Relaxed structures: C2/m MgV2O6(001) on R-3c GaF3(01-12)

3 cells of MgV2O6(001) on 2 of GaF3(01-12), with [130] along [20-2-1]; the film is strained by +4.5% and +0.0% in the plane and −1.2% along its normal. The learned potential PET-MAD placed the film on the substrate, for up to three pairs of terminations. DFT then relaxed up to 6 Å on each side of the interface, with the rest of the substrate held and the rest of the film rigid, and the same atoms of each slab alone.

The interface (72 F, 24 Ga, 9 Mg, 54 O and 18 V atoms), relaxed in r2SCAN+rVV10:
177
Lattice="4.8291 5.2051 0 -4.8291 5.2051 0 0 0 53.76" pbc="T T F"
F -3.034 4.509 7.12
F 1.796 4.509 7.12
F -1.341 2.786 8.338
F -1.341 7.991 8.338
F -0.794 5.444 8.396
F 4.035 5.444 8.396
Ga -2.37 4.38 8.729
Ga 2.459 4.38 8.729
Ga -0.003 1.753 9.067
Ga -0.003 6.958 9.067
F 0.973 3.287 9.344
F -3.268 6.013 9.333
F 1.561 6.013 9.333
F 0.973 8.492 9.344
F -1.802 4.224 10.593
F 3.027 4.224 10.593
F -0.721 1.61 10.752
F -0.721 6.815 10.752
F 1.517 2.462 11.958
F -3.938 5.069 11.953
F 0.891 5.069 11.953
F 1.517 7.667 11.958
Ga -2.404 4.059 12.399
Ga 2.425 4.059 12.399
Ga 0.007 1.45 12.475
Ga 0.007 6.655 12.475
F -0.879 3.056 12.916
F -1.536 5.658 12.916
F 3.293 5.658 12.916
F -0.879 8.261 12.916
F 0.657 1.268 14.201
F -3.072 3.871 14.201
F 1.757 3.871 14.201
F 0.657 6.473 14.201
F -1.536 2.083 15.486
F -0.879 4.686 15.486
F 3.95 4.686 15.486
F -1.536 7.288 15.486
Ga 0 1.087 15.967
Ga -2.415 3.69 15.967
Ga 2.415 3.69 15.967
Ga 0 6.292 15.967
F 0.879 2.693 16.447
F -3.293 5.296 16.447
F 1.536 5.296 16.447
F 0.879 7.898 16.447
F -0.657 0.906 17.732
F -1.757 3.508 17.732
F 3.072 3.508 17.732
F -0.657 6.111 17.732
F 1.536 1.721 19.017
F -3.951 4.324 19.017
F 0.879 4.324 19.017
F 1.536 6.926 19.017
Ga 0 0.725 19.498
Ga -2.415 3.327 19.498
Ga 2.415 3.327 19.498
Ga 0 5.93 19.498
F -0.879 2.331 19.979
F -1.536 4.934 19.979
F 3.293 4.934 19.979
F -0.879 7.536 19.979
F 1.757 3.146 21.264
F -4.172 5.749 21.264
F 0.657 5.749 21.264
F 1.757 8.351 21.264
F -0.879 3.961 22.549
F -1.536 6.564 22.549
F 3.293 6.564 22.549
F -0.879 9.166 22.549
Ga 0.007 0.362 23.02
Ga 2.409 2.971 22.971
Ga -0.009 5.565 23.036
Ga -2.405 2.955 23.08
F 0.894 1.97 23.498
F 1.509 4.549 23.53
F -3.282 4.575 23.48
F 0.874 7.161 23.492
F -1.754 7.992 24.699
F -0.683 5.399 24.826
F 4.234 5.416 24.78
F -1.794 2.785 24.873
F 0.917 8.815 25.984
F 1.451 6.261 26.079
F -3.341 6.297 26.192
F 0.742 3.635 26.308
Ga 2.333 2.728 26.37
Ga -0.118 5.358 26.623
Ga -0.001 10.364 26.569
Ga 2.353 7.794 26.734
F 3.14 4.322 26.777
F -1.046 7.011 27.005
F -0.904 1.542 27.067
F -1.616 4.293 27.127
F 0.446 9.746 28.219
F 0.445 5.59 28.322
O 2.011 7.675 28.624
O 2.106 4.024 29.108
O -2.716 6.094 29.07
V -2.687 4.277 29.497
V 2.126 5.861 29.528
V -2.513 7.652 29.887
O -1.173 4.127 30.084
O 3.658 6.003 30.064
O -0.968 7.643 30.379
O -3.633 4.185 30.862
O 1.221 5.959 30.911
O 1.21 2.444 31.167
Mg 0.097 0.744 31.724
Mg 0.092 4.155 31.736
Mg 0.25 7.688 31.857
O -1.07 2.457 32.467
O 3.852 4.244 32.483
O -0.978 5.874 32.485
O 1.332 4.207 33.41
O -3.499 5.893 33.41
O 1.304 7.656 33.514
V -1.896 2.458 33.913
V 2.934 4.196 33.876
V -1.897 5.923 33.874
O -1.632 4.192 34.449
O 3.197 5.927 34.449
O -1.632 7.662 34.449
O -0.132 2.438 35.154
O -0.132 5.908 35.154
O -0.132 9.378 35.154
V 0.139 0.702 35.706
V 0.139 4.172 35.706
V 0.139 7.642 35.706
O 1.752 4.253 36.134
O -3.077 5.988 36.134
O 1.752 7.723 36.134
O -0.722 4.131 37.144
O 4.107 5.866 37.144
O -0.722 7.601 37.144
Mg -1.908 2.448 37.804
Mg 2.921 4.183 37.804
Mg -1.908 5.918 37.804
O 1.741 2.5 38.46
O -3.088 4.235 38.46
O 1.741 5.97 38.46
O -0.737 2.379 39.471
O -0.737 5.849 39.471
O -0.737 9.319 39.471
V 0.877 2.461 39.897
V 0.877 5.931 39.897
V 0.877 9.401 39.897
O 1.146 4.192 40.45
O -3.683 5.927 40.45
O 1.146 7.662 40.45
O -2.183 4.173 41.156
O 2.646 5.908 41.156
O -2.183 7.643 41.156
V -1.922 2.438 41.719
V 2.908 4.173 41.719
V -1.922 5.908 41.719
O -0.312 2.445 42.167
O -0.312 5.915 42.167
O -0.312 9.385 42.167
O 2.019 4.172 43.125
O -2.81 5.907 43.125
O 2.019 7.642 43.125
Mg 0.862 2.441 43.836
Mg 0.862 5.911 43.836
Mg 0.862 9.381 43.836
O -0.179 0.706 44.625
O -0.179 4.176 44.625
O -0.179 7.646 44.625
O 2.113 2.439 45.423
O -2.716 4.174 45.423
O 2.113 5.909 45.423
V -1.184 4.175 45.965
V 3.645 5.91 45.965
V -1.184 7.645 45.965
O -0.969 2.437 46.623
O 3.861 4.172 46.623
O -0.968 5.907 46.623

The strained slab of C2/m MgV2O6(001) alone (9 Mg, 54 O and 18 V atoms), relaxed in r2SCAN+rVV10:
81
Lattice="4.8291 5.2051 0 -4.8291 5.2051 0 0 0 30.72" pbc="T T F"
O 1.975 4.202 6.555
O -2.854 5.937 6.555
O 1.975 7.672 6.555
V 2.202 2.466 7.205
V -2.627 4.201 7.205
V 2.202 5.936 7.205
O -1.09 4.202 7.734
O 3.739 5.937 7.734
O -1.09 7.671 7.734
O 1.214 2.466 8.556
O -3.615 4.201 8.556
O 1.214 5.936 8.556
Mg 0.155 0.732 9.332
Mg 0.155 4.202 9.332
Mg 0.155 7.672 9.332
O -1.002 2.47 10.038
O 3.827 4.205 10.038
O -1.002 5.94 10.038
O 1.323 4.196 11
O -3.506 5.931 11
O 1.323 7.666 11
V -1.895 2.47 11.445
V 2.935 4.205 11.445
V -1.894 5.94 11.445
O -1.631 4.204 12.006
O 3.198 5.939 12.006
O -1.631 7.674 12.006
O -0.131 2.45 12.711
O -0.131 5.92 12.711
O -0.131 9.39 12.711
V 0.14 0.714 13.264
V 0.14 4.184 13.264
V 0.14 7.654 13.264
O 1.753 4.265 13.692
O -3.076 6 13.692
O 1.753 7.735 13.692
O -0.721 4.144 14.702
O 4.108 5.879 14.702
O -0.721 7.614 14.702
Mg -1.907 2.461 15.361
Mg 2.922 4.196 15.361
Mg -1.907 5.931 15.361
O 1.742 2.512 16.018
O -3.087 4.247 16.018
O 1.742 5.982 16.018
O -0.736 2.391 17.029
O -0.736 5.861 17.029
O -0.736 9.331 17.029
V 0.878 2.473 17.455
V 0.878 5.943 17.455
V 0.878 9.413 17.455
O 1.147 4.204 18.008
O -3.682 5.939 18.008
O 1.147 7.674 18.008
O -2.182 4.185 18.713
O 2.647 5.92 18.713
O -2.182 7.655 18.713
V -1.921 2.45 19.276
V 2.908 4.185 19.276
V -1.921 5.92 19.276
O -0.311 2.458 19.724
O -0.311 5.928 19.724
O -0.311 9.398 19.724
O 2.02 4.184 20.683
O -2.809 5.919 20.683
O 2.02 7.654 20.683
Mg 0.863 2.454 21.394
Mg 0.863 5.923 21.394
Mg 0.863 9.393 21.394
O -0.178 0.719 22.183
O -0.178 4.189 22.183
O -0.178 7.659 22.183
O 2.114 2.452 22.981
O -2.715 4.187 22.981
O 2.114 5.922 22.981
V -1.183 4.187 23.522
V 3.646 5.922 23.522
V -1.183 7.657 23.522
O -0.968 2.449 24.18
O 3.862 4.184 24.18
O -0.968 5.919 24.18
